Relaxed crystal structures

CrBrCl2 (C2/m), relaxed in r2SCAN+rVV10:
{"group": "C2/m", "cell": {"a": 6, "b": 10.715, "c": 6.145, "beta": 107.1}, "sites": [["Cr", "4g", 0, 0.1697, 0], ["Br", "4i", 0.2266, 0, 0.2454], ["Cl", "8j", 0.2466, 0.3208, 0.2266]]}

CrVSe2Cl2 (Pmm2), relaxed in r2SCAN+rVV10:
{"group": "Pmm2", "cell": {"a": 3.474, "b": 5.101, "c": 7.299}, "sites": [["Cr", "1a", 0, 0, 0], ["V", "1d", 0.5, 0.5, 0.2983], ["Se", "1b", 0, 0.5, 0.0453], ["Se", "1c", 0.5, 0, 0.2455], ["Cl", "1b", 0, 0.5, 0.5214], ["Cl", "1c", 0.5, 0, 0.7786]]}

Cr3SeI4Cl3 (P3m1), relaxed in r2SCAN+rVV10:
{"group": "P3m1", "cell": {"a": 7.525, "c": 6.349}, "sites": [["Cr", "3d", 0.1546, 0.8454, 0], ["Se", "1a", 0, 0, 0.2287], ["I", "1b", "1/3", "2/3", 0.7486], ["I", "3d", 0.5011, 0.4989, 0.2373], ["Cl", "3d", 0.8506, 0.1494, 0.792]]}

CrTeCl (P3m1), relaxed in r2SCAN+rVV10:
{"group": "P3m1", "cell": {"a": 3.691, "c": 6.289}, "sites": [["Cr", "1a", 0, 0, 0], ["Te", "1b", "1/3", "2/3", 0.2538], ["Cl", "1c", "2/3", "1/3", 0.7833]]}

CrTeCl (Pmmn), relaxed in r2SCAN+rVV10:
{"group": "Pmmn", "origin": 2, "cell": {"a": 3.621, "b": 5.484, "c": 7.383}, "sites": [["Cr", "2a", 0.25, 0.25, 0.1643], ["Te", "2b", 0.25, 0.75, 0.1087], ["Cl", "2b", 0.25, 0.75, 0.6239]]}

CrCl2F (Immm), relaxed in r2SCAN+rVV10:
{"group": "Immm", "cell": {"a": 3.37, "b": 3.81, "c": 11.654}, "sites": [["Cr", "2a", 0, 0, 0], ["Cl", "4j", 0.5, 0, 0.1395], ["F", "2d", 0.5, 0, 0.5]]}

CrF3 (R-3c), relaxed in r2SCAN+rVV10:
{"group": "R-3c", "cell": {"a": 4.853, "c": 13.272}, "sites": [["Cr", "6b", 0, 0, 0], ["F", "18e", 0.6369, 0, 0.25]]}

CrCl2F (C2/m), relaxed in r2SCAN+rVV10:
{"group": "C2/m", "cell": {"a": 5.905, "b": 9.516, "c": 6.012, "beta": 107.68}, "sites": [["Cr", "4g", 0, 0.1588, 0], ["F", "4i", 0.1704, 0, 0.1762], ["Cl", "8j", 0.2493, 0.326, 0.2344]]}
